Relaxed structures from a DFT study of these cases:
- pseudomorphic Zn on Au(110)
- Zn (P63/mmc)

They can include metastable forms and reference structures, such as a clean host or a free molecule. Learned potentials proposed many of the starting structures, and made any amorphous part.

Whole layers (Au11Zn), relaxed in r2SCAN+rVV10 with the first 3 atoms held:
12
Lattice="2.8996 0 0 0 4.1007 0 0 0 36.5" pbc="T T F"
Au 0 0 2
Au 1.45 2.05 3.45
Au 0 0 4.9
Au 1.45 2.05 6.349
Au 0 0 7.813
Au 1.45 2.05 9.249
Au 0 0 10.725
Au 1.45 2.05 12.146
Au 0 0 13.661
Au 1.45 2.05 15.021
Au 0 0 16.848
Zn 1.45 2.05 17.617

Whole layers (Au11Zn), relaxed in r2SCAN+rVV10 with the first 3 atoms held:
12
Lattice="2.8996 0 0 0 4.1007 0 0 0 36.5" pbc="T T F"
Au 0 0 2
Au 1.45 2.05 3.45
Au 0 0 4.9
Au 1.448 2.05 6.348
Au 2.896 0 7.807
Au 1.444 2.05 9.249
Au 2.892 0 10.711
Au 1.441 2.051 12.147
Au 2.89 0 13.646
Au 1.44 2.051 15.019
Au 1.438 0.001 17.026
Zn 2.888 2.051 17.424

Whole layers (Au11Zn), relaxed in PBEsol with the first 3 atoms held:
12
Lattice="2.8872 0 0 0 4.0832 0 0 0 36.3441" pbc="T T F"
Au 0 0 1.992
Au 1.444 2.042 3.435
Au 0 0 4.879
Au 1.444 2.042 6.319
Au 0 0 7.775
Au 1.444 2.042 9.204
Au 0 0 10.673
Au 1.444 2.042 12.088
Au 0 0 13.592
Au 1.444 2.042 14.951
Au 0 0 16.722
Zn 1.444 2.042 17.543

Whole layers (Au11Zn), relaxed in PBEsol with the first 3 atoms held:
12
Lattice="2.8872 0 0 0 4.0832 0 0 0 36.3441" pbc="T T F"
Au 0 0 1.992
Au 1.444 2.042 3.435
Au 0 0 4.879
Au 1.441 2.042 6.319
Au 2.882 0 7.771
Au 1.436 2.042 9.205
Au 2.877 0 10.663
Au 1.432 2.042 12.088
Au 2.874 0 13.583
Au 1.43 2.042 14.945
Au 1.43 0 16.917
Zn 2.874 2.042 17.371

Whole layers (Au11Zn), relaxed in rev-vdW-DF2 with the first 3 atoms held:
12
Lattice="2.9225 0 0 0 4.133 0 0 0 36.7876" pbc="T T F"
Au 0 0 2.016
Au 1.461 2.067 3.477
Au 0 0 4.938
Au 1.461 2.067 6.398
Au 0 0 7.872
Au 1.461 2.067 9.319
Au 0 0 10.806
Au 1.461 2.067 12.239
Au 0 0 13.762
Au 1.461 2.067 15.137
Au 0 0 16.948
Zn 1.461 2.067 17.776

Whole layers (Au11Zn), relaxed in rev-vdW-DF2 with the first 3 atoms held:
12
Lattice="2.9225 0 0 0 4.133 0 0 0 36.7876" pbc="T T F"
Au 0 0 2.016
Au 1.461 2.067 3.477
Au 0 0 4.938
Au 1.458 2.066 6.397
Au 2.917 0 7.867
Au 1.453 2.066 9.319
Au 2.912 4.132 10.795
Au 1.449 2.066 12.238
Au 2.908 4.132 13.753
Au 1.447 2.066 15.133
Au 1.446 4.132 17.142
Zn 2.907 2.066 17.602

Whole layers (Au11Zn), relaxed in RPBE with the first 3 atoms held:
12
Lattice="2.9686 0 0 0 4.1982 0 0 0 37.368" pbc="T T F"
Au 0 0 2.048
Au 1.484 2.099 3.532
Au 0 0 5.016
Au 1.484 2.099 6.501
Au 0 4.197 7.99
Au 1.484 2.097 9.47
Au 0 4.192 10.966
Au 1.484 2.09 12.433
Au 0 0 13.973
Au 1.484 2.132 15.355
Au 0 1.179 17.741
Zn 1.484 3.3 17.947

Whole layers (Au11Zn), relaxed in r2SCAN+rVV10 with the first 3 atoms held:
12
Lattice="2.8996 0 0 0 4.1007 0 0 0 36.5" pbc="T T F"
Au 0 0 2
Au 1.45 2.05 3.45
Au 0 0 4.9
Au 1.45 2.051 6.349
Au 0 0.001 7.81
Au 1.45 2.051 9.248
Au 0 0 10.722
Au 1.45 2.047 12.144
Au 0 4.098 13.662
Au 1.45 2.076 15.011
Au 0 0.387 16.934
Zn 1.45 2.466 17.605

Whole layers (Au11Zn2), relaxed in PBEsol with the first 3 atoms held:
13
Lattice="2.8872 0 0 0 4.0832 0 0 0 36.3441" pbc="T T F"
Au 0 0 1.992
Au 1.444 2.042 3.435
Au 0 0 4.879
Au 1.446 2.042 6.319
Au 0.005 0 7.768
Au 1.451 2.042 9.21
Au 0.009 0 10.655
Au 1.455 2.042 12.108
Au 0.012 0 13.531
Au 1.456 2.042 15.033
Au 0.013 0 16.387
Zn 0.014 2.042 18.197
Zn 1.458 0.001 18.645

Whole layers (Au11Zn2), relaxed in rev-vdW-DF2 with the first 3 atoms held:
13
Lattice="2.9225 0 0 0 4.133 0 0 0 36.7876" pbc="T T F"
Au 0 0 2.016
Au 1.461 2.067 3.477
Au 0 0 4.938
Au 1.465 2.067 6.398
Au 0.008 0 7.865
Au 1.472 2.067 9.326
Au 0.014 0 10.79
Au 1.478 2.067 12.26
Au 0.019 0 13.703
Au 1.481 2.067 15.221
Au 0.02 0 16.603
Zn 0.02 2.067 18.444
Zn 1.481 0 18.914

Whole layers (Au11Zn2), relaxed in RPBE with the first 3 atoms held:
13
Lattice="2.9686 0 0 0 4.1982 0 0 0 37.368" pbc="T T F"
Au 0 0 2.048
Au 1.484 2.099 3.532
Au 0 0 5.016
Au 1.484 2.099 6.501
Au 2.967 4.198 7.991
Au 1.482 2.098 9.477
Au 2.965 4.197 10.964
Au 1.479 2.098 12.458
Au 2.963 4.197 13.924
Au 1.478 2.098 15.466
Au 2.963 4.197 16.871
Zn 2.964 2.098 18.777
Zn 1.479 4.197 19.211

Whole layers (Au11Zn2), relaxed in r2SCAN+rVV10 with the first 3 atoms held:
13
Lattice="2.8996 0 0 0 4.1007 0 0 0 36.5" pbc="T T F"
Au 0 0 2
Au 1.45 2.05 3.45
Au 0 0 4.9
Au 1.45 2.05 6.348
Au 0 0 7.805
Au 1.45 2.05 9.254
Au 0 0 10.707
Au 1.45 2.05 12.168
Au 0 0 13.603
Au 1.45 2.05 15.102
Au 0 0 16.521
Zn 1.45 2.05 17.959
Zn 0 0 19.101

Whole layers (Au11Zn2), relaxed in r2SCAN+rVV10 with the first 3 atoms held:
13
Lattice="2.8996 0 0 0 4.1007 0 0 0 36.5" pbc="T T F"
Au 0 0 2
Au 1.45 2.05 3.45
Au 0 0 4.9
Au 1.45 2.05 6.349
Au 0 0 7.808
Au 1.45 2.05 9.255
Au 0 0 10.713
Au 1.45 2.05 12.163
Au 0 0 13.625
Au 1.45 2.05 15.067
Au 0 0 16.658
Zn 1.45 2.05 17.732
Zn 1.45 0 19.236

Whole layers (Au11Zn2), relaxed in r2SCAN+rVV10 with the first 3 atoms held:
13
Lattice="2.8996 0 0 0 4.1007 0 0 0 36.5" pbc="T T F"
Au 0 0 2
Au 1.45 2.05 3.45
Au 0 0 4.9
Au 1.45 2.05 6.35
Au 0 0 7.807
Au 1.45 2.05 9.258
Au 0 0 10.712
Au 1.45 2.05 12.169
Au 0 0 13.605
Au 1.45 2.05 15.107
Au 0 0 16.483
Zn 0 2.05 18.347
Zn 1.45 0 18.725

Whole layers (Au11Zn2), relaxed in r2SCAN+rVV10 with the first 3 atoms held:
13
Lattice="2.8996 0 0 0 4.1007 0 0 0 36.5" pbc="T T F"
Au 0 0 2
Au 1.45 2.05 3.45
Au 0 0 4.9
Au 1.45 2.05 6.347
Au 0 0 7.808
Au 1.45 2.05 9.252
Au 0 0 10.711
Au 1.45 2.05 12.165
Au 0 0 13.604
Au 1.45 2.05 15.102
Au 0 0 16.498
Zn 0 2.05 17.989
Zn 0 0 19.36

Whole layers (Au11Zn2), relaxed in r2SCAN+rVV10 with the first 3 atoms held:
13
Lattice="2.8996 0 0 0 4.1007 0 0 0 36.5" pbc="T T F"
Au 0 0 2
Au 1.45 2.05 3.45
Au 0 0 4.9
Au 1.454 2.05 6.349
Au 0.01 0 7.806
Au 1.464 2.051 9.255
Au 0.018 0.001 10.708
Au 1.471 2.051 12.165
Au 0.022 0.001 13.6
Au 1.471 2.051 15.102
Au 0.021 0.001 16.479
Zn 0.021 2.051 18.342
Zn 1.471 0.001 18.72

Whole layers (Au11Zn3), relaxed in r2SCAN+rVV10 with the first 3 atoms held:
14
Lattice="2.8996 0 0 0 4.1007 0 0 0 36.5" pbc="T T F"
Au 0 0 2
Au 1.45 2.05 3.45
Au 0 0 4.9
Au 1.453 2.05 6.348
Au 0.006 0 7.803
Au 1.459 2.05 9.247
Au 0.012 0 10.704
Au 1.465 2.05 12.149
Au 0.017 0 13.6
Au 1.469 2.05 15.075
Au 0.02 0 16.497
Zn 0.023 2.051 18.051
Zn 1.472 0 18.858
Zn 1.471 2.05 20.373

Whole layers (Au11Zn3), relaxed in PBEsol with the first 3 atoms held:
14
Lattice="2.8872 0 0 0 4.0832 0 0 0 36.3441" pbc="T T F"
Au 0 0 1.992
Au 1.444 2.042 3.435
Au 0 0 4.879
Au 1.444 2.042 6.319
Au 0 0 7.77
Au 1.444 2.042 9.203
Au 0 0 10.663
Au 1.444 2.042 12.087
Au 0 0 13.574
Au 1.444 2.042 14.955
Au 0 0 16.655
Zn 1.444 2.042 17.541
Zn 1.444 0 19.329
Zn 0 2.042 19.774

Whole layers (Au11Zn3), relaxed in rev-vdW-DF2 with the first 3 atoms held:
14
Lattice="2.9225 0 0 0 4.133 0 0 0 36.7876" pbc="T T F"
Au 0 0 2.016
Au 1.461 2.067 3.477
Au 0 0 4.938
Au 1.461 2.067 6.398
Au 0 0 7.865
Au 1.461 2.067 9.318
Au 0 0 10.795
Au 1.461 2.067 12.236
Au 0 0 13.742
Au 1.461 2.067 15.136
Au 0 0 16.864
Zn 1.461 2.067 17.756
Zn 1.46 0 19.62
Zn 2.922 2.067 20.052

Whole layers (Au11Zn3), relaxed in RPBE with the first 3 atoms held:
14
Lattice="2.9686 0 0 0 4.1982 0 0 0 37.368" pbc="T T F"
Au 0 0 2.048
Au 1.484 2.099 3.532
Au 0 0 5.016
Au 1.484 2.099 6.503
Au 0 0 7.991
Au 1.484 2.099 9.47
Au 0 0 10.969
Au 1.484 2.099 12.436
Au 0 0 13.966
Au 1.484 2.099 15.38
Au 0 0 17.167
Zn 1.484 2.099 18.041
Zn 1.484 0 19.981
Zn 0 2.099 20.399

Whole layers (Au11Zn3), relaxed in r2SCAN+rVV10 with the first 3 atoms held:
14
Lattice="2.8996 0 0 0 4.1007 0 0 0 36.5" pbc="T T F"
Au 0 0 2
Au 1.45 2.05 3.45
Au 0 0 4.9
Au 1.45 2.05 6.349
Au 0 0 7.803
Au 1.45 2.051 9.248
Au 0 0 10.706
Au 1.45 2.051 12.147
Au 0 0 13.616
Au 1.45 2.051 15.049
Au 0 0 16.584
Zn 1.45 2.051 17.768
Zn 0 0 19.148
Zn 0 2.05 20.432

Whole layers (Au11Zn3), relaxed in r2SCAN+rVV10 with the first 3 atoms held:
14
Lattice="2.8996 0 0 0 4.1007 0 0 0 36.5" pbc="T T F"
Au 0 0 2
Au 1.45 2.05 3.45
Au 0 0 4.9
Au 1.45 2.05 6.35
Au 0 0 7.806
Au 1.45 2.05 9.248
Au 0 0 10.714
Au 1.45 2.05 12.145
Au 0 0 13.641
Au 1.45 2.05 15.023
Au 0 0 16.751
Zn 1.45 2.051 17.606
Zn 1.45 0 19.42
Zn 0 2.051 19.833

Whole layers (Au11Zn3), relaxed in r2SCAN+rVV10 with the first 3 atoms held:
14
Lattice="2.8996 0 0 0 4.1007 0 0 0 36.5" pbc="T T F"
Au 0 0 2
Au 1.45 2.05 3.45
Au 0 0 4.9
Au 1.45 2.05 6.35
Au 0 0 7.802
Au 1.45 2.051 9.249
Au 0 0 10.708
Au 1.45 2.051 12.143
Au 0 0 13.628
Au 1.45 2.051 15.021
Au 0 0 16.701
Zn 1.45 2.051 17.628
Zn 1.45 0 19.116
Zn 1.45 2.051 20.408

Whole layers (Au11Zn3), relaxed in r2SCAN+rVV10 with the first 3 atoms held:
14
Lattice="2.8996 0 0 0 4.1007 0 0 0 36.5" pbc="T T F"
Au 0 0 2
Au 1.45 2.05 3.45
Au 0 0 4.9
Au 1.45 2.05 6.348
Au 0 0 7.803
Au 1.45 2.051 9.246
Au 0 0 10.704
Au 1.45 2.051 12.147
Au 0 0.001 13.6
Au 1.45 2.051 15.072
Au 0 0 16.496
Zn 0 2.051 18.051
Zn 1.45 0 18.854
Zn 1.45 2.051 20.37

Whole layers (Au11Zn3), relaxed in r2SCAN+rVV10 with the first 3 atoms held:
14
Lattice="2.8996 0 0 0 4.1007 0 0 0 36.5" pbc="T T F"
Au 0 0 2
Au 1.45 2.05 3.45
Au 0 0 4.9
Au 1.45 2.05 6.349
Au 0 0 7.802
Au 1.45 2.051 9.248
Au 0 0 10.701
Au 1.45 2.051 12.152
Au 0 0 13.592
Au 1.45 2.051 15.081
Au 0 0 16.494
Zn 0 2.051 17.903
Zn 1.45 4.1 19.247
Zn 0 2.05 20.378

Whole layers (Au11Zn3), relaxed in r2SCAN+rVV10 with the first 3 atoms held:
14
Lattice="2.8996 0 0 0 4.1007 0 0 0 36.5" pbc="T T F"
Au 0 0 2
Au 1.45 2.05 3.45
Au 0 0 4.9
Au 1.45 2.05 6.349
Au 0 0 7.806
Au 1.45 2.05 9.249
Au 0 0 10.708
Au 1.45 2.05 12.152
Au 0 0 13.604
Au 1.45 2.05 15.083
Au 0 0 16.509
Zn 0 2.05 17.892
Zn 0 4.1 19.53
Zn 1.45 2.05 20.072

Whole layers (Au11Zn3), relaxed in r2SCAN+rVV10 with the first 3 atoms held:
14
Lattice="2.8996 0 0 0 4.1007 0 0 0 36.5" pbc="T T F"
Au 0 0 2
Au 1.45 2.05 3.45
Au 0 0 4.9
Au 1.45 2.05 6.348
Au 0 0 7.802
Au 1.45 2.05 9.249
Au 0 0 10.701
Au 1.45 2.05 12.152
Au 0 0 13.595
Au 1.45 2.05 15.082
Au 0 0 16.495
Zn 0 2.05 17.924
Zn 0 0 19.316
Zn 0 2.05 20.692

Whole layers (Au11Zn), relaxed in r2SCAN+rVV10 with the first 3 atoms held:
12
Lattice="2.8996 0 0 0 4.1007 0 0 0 36.5" pbc="T T F"
Au 0 0 2
Au 1.45 2.05 3.45
Au 0 0 4.9
Au 1.45 2.05 6.349
Au 0 0 7.811
Au 1.45 2.05 9.248
Au 0 0 10.728
Au 1.45 2.05 12.134
Au 0 0 13.679
Au 1.45 2.05 14.977
Zn 0 0 16.66
Au 1.45 2.05 17.7

Whole layers (Au11Zn), relaxed in r2SCAN+rVV10 with the first 3 atoms held:
12
Lattice="2.8996 0 0 0 4.1007 0 0 0 36.5" pbc="T T F"
Au 0 0 2
Au 1.45 2.05 3.45
Au 0 0 4.9
Au 1.451 2.05 6.349
Au 0.002 0 7.807
Au 1.453 2.05 9.249
Au 0.005 0 10.717
Au 1.455 2.05 12.14
Au 0.006 0 13.661
Au 1.457 2.05 14.999
Zn 1.457 0 16.849
Au 0.007 2.05 17.52

Whole layers (Au11Zn), relaxed in PBEsol with the first 3 atoms held:
12
Lattice="2.8872 0 0 0 4.0832 0 0 0 36.3441" pbc="T T F"
Au 0 0 1.992
Au 1.444 2.042 3.435
Au 0 0 4.879
Au 1.444 2.042 6.319
Au 0.001 0 7.772
Au 1.444 2.042 9.205
Au 0.001 0 10.668
Au 1.445 2.042 12.083
Au 0.002 0 13.596
Au 1.445 2.042 14.928
Zn 1.445 0 16.722
Au 0.002 2.042 17.446

Whole layers (Au11Zn), relaxed in rev-vdW-DF2 with the first 3 atoms held:
12
Lattice="2.9225 0 0 0 4.133 0 0 0 36.7876" pbc="T T F"
Au 0 0 2.016
Au 1.461 2.067 3.477
Au 0 0 4.938
Au 1.462 2.067 6.398
Au 0.001 0 7.868
Au 1.463 2.067 9.319
Au 0.003 0 10.8
Au 1.465 2.066 12.232
Au 0.004 0 13.765
Au 1.465 2.066 15.114
Zn 1.464 0 16.946
Au 0.003 2.066 17.68

Whole layers (Au11Zn), relaxed in RPBE with the first 3 atoms held:
12
Lattice="2.9686 0 0 0 4.1982 0 0 0 37.368" pbc="T T F"
Au 0 0 2.048
Au 1.484 2.099 3.532
Au 0 0 5.016
Au 1.486 2.099 6.501
Au 0.003 0 7.993
Au 1.488 2.099 9.47
Au 0.005 0 10.973
Au 1.49 2.099 12.431
Au 0.007 0 13.989
Au 1.491 2.099 15.356
Zn 1.492 0 17.271
Au 0.007 2.099 17.964
